Relaxed structures: KNa2Au3P2

In KNa2Au3P2, a fraction x of the Na atoms was replaced by Li. Every composition used one cell of 8 atoms with 2 of these sites, and the atoms and the lattice relaxed.

KNa2Au3P2 (R-3m), relaxed in AM05 (Quantum ESPRESSO):
{"group": "R-3m", "cell": {"a": 5.832, "c": 18.814}, "sites": [["Au", "9d", 0, 0.5, 0.5], ["K", "3a", 0, 0, 0], ["Na", "6c", 0, 0, 0.4128], ["P", "6c", 0, 0, 0.258]]}

KNa2Au3P2 (R-3m), relaxed in r2SCAN (GPAW):
{"group": "R-3m", "cell": {"a": 5.889, "c": 18.773}, "sites": [["Au", "9d", 0, 0.5, 0.5], ["K", "3a", 0, 0, 0], ["Na", "6c", 0, 0, 0.4128], ["P", "6c", 0, 0, 0.2587]]}

KNa2Au3P2 (R-3m), relaxed in OFR2 (VASP):
{"group": "R-3m", "cell": {"a": 5.778, "c": 18.681}, "sites": [["Au", "9d", 0, 0.5, 0.5], ["K", "3a", 0, 0, 0], ["Na", "6c", 0, 0, 0.4132], ["P", "6c", 0, 0, 0.2601]]}

KNa2Au3P2 (R-3m), relaxed in vdW-DF-cx (SIESTA):
{"group": "R-3m", "cell": {"a": 5.836, "c": 18.857}, "sites": [["Au", "9d", 0, 0.5, 0.5], ["K", "3a", 0, 0, 0], ["Na", "6c", 0, 0, 0.4144], ["P", "6c", 0, 0, 0.261]]}

KNaLiAu3P2 (R3m), unstable to distortion according to a learned potential, relaxed in AM05 (Quantum ESPRESSO):
{"group": "R3m", "cell": {"a": 5.783, "c": 18.288}, "sites": [["Au", "9b", 0.0003, 0.5002, 0.4987], ["K", "3a", 0, 0, 0.9984], ["Li", "3a", 0, 0, 0.5939], ["Na", "3a", 0, 0, 0.4159], ["P", "3a", 0, 0, 0.2593], ["P", "3a", 0, 0, 0.7364]]}

KNaLiAu3P2 (R3m), unstable to distortion according to a learned potential, relaxed in r2SCAN (GPAW):
{"group": "R3m", "cell": {"a": 5.86, "c": 18.265}, "sites": [["Au", "9b", 0, 0.5, 0.4984], ["K", "3a", 0, 0, 0.9981], ["Li", "3a", 0, 0, 0.5951], ["Na", "3a", 0, 0, 0.416], ["P", "3a", 0, 0, 0.2594], ["P", "3a", 0, 0, 0.7361]]}

KNaLiAu3P2 (R3m), unstable to distortion according to a learned potential, relaxed in OFR2 (VASP):
{"group": "R3m", "cell": {"a": 5.75, "c": 18.167}, "sites": [["Au", "9b", 0.0004, 0.5002, 0.4989], ["K", "3a", 0, 0, 0.9986], ["Li", "3a", 0, 0, 0.5927], ["Na", "3a", 0, 0, 0.4163], ["P", "3a", 0, 0, 0.2611], ["P", "3a", 0, 0, 0.7348]]}

KNaLiAu3P2 (R3m), unstable to distortion according to a learned potential, relaxed in vdW-DF-cx (SIESTA):
{"group": "R3m", "cell": {"a": 5.78, "c": 18.341}, "sites": [["Au", "9b", 0.167, 0.334, 0.8338], ["K", "3a", 0, 0, 0.0012], ["Li", "3a", 0, 0, 0.4115], ["Na", "3a", 0, 0, 0.5825], ["P", "3a", 0, 0, 0.2663], ["P", "3a", 0, 0, 0.7371]]}

KLi2Au3P2 (R-3m), unstable to distortion according to a learned potential, relaxed in AM05 (Quantum ESPRESSO):
{"group": "R-3m", "cell": {"a": 5.708, "c": 17.782}, "sites": [["Au", "9d", 0, 0.5, 0.5], ["K", "3a", 0, 0, 0], ["Li", "6c", 0, 0, 0.4117], ["P", "6c", 0, 0, 0.2655]]}

KLi2Au3P2 (R-3m), unstable to distortion according to a learned potential, relaxed in r2SCAN (GPAW):
{"group": "R-3m", "cell": {"a": 5.808, "c": 17.78}, "sites": [["Au", "9d", 0, 0.5, 0.5], ["K", "3a", 0, 0, 0], ["Li", "6c", 0, 0, 0.4102], ["P", "6c", 0, 0, 0.2651]]}

KLi2Au3P2 (R-3m), unstable to distortion according to a learned potential, relaxed in OFR2 (VASP):
{"group": "R-3m", "cell": {"a": 5.701, "c": 17.664}, "sites": [["Au", "9d", 0, 0.5, 0.5], ["K", "3a", 0, 0, 0], ["Li", "6c", 0, 0, 0.4123], ["P", "6c", 0, 0, 0.2668]]}
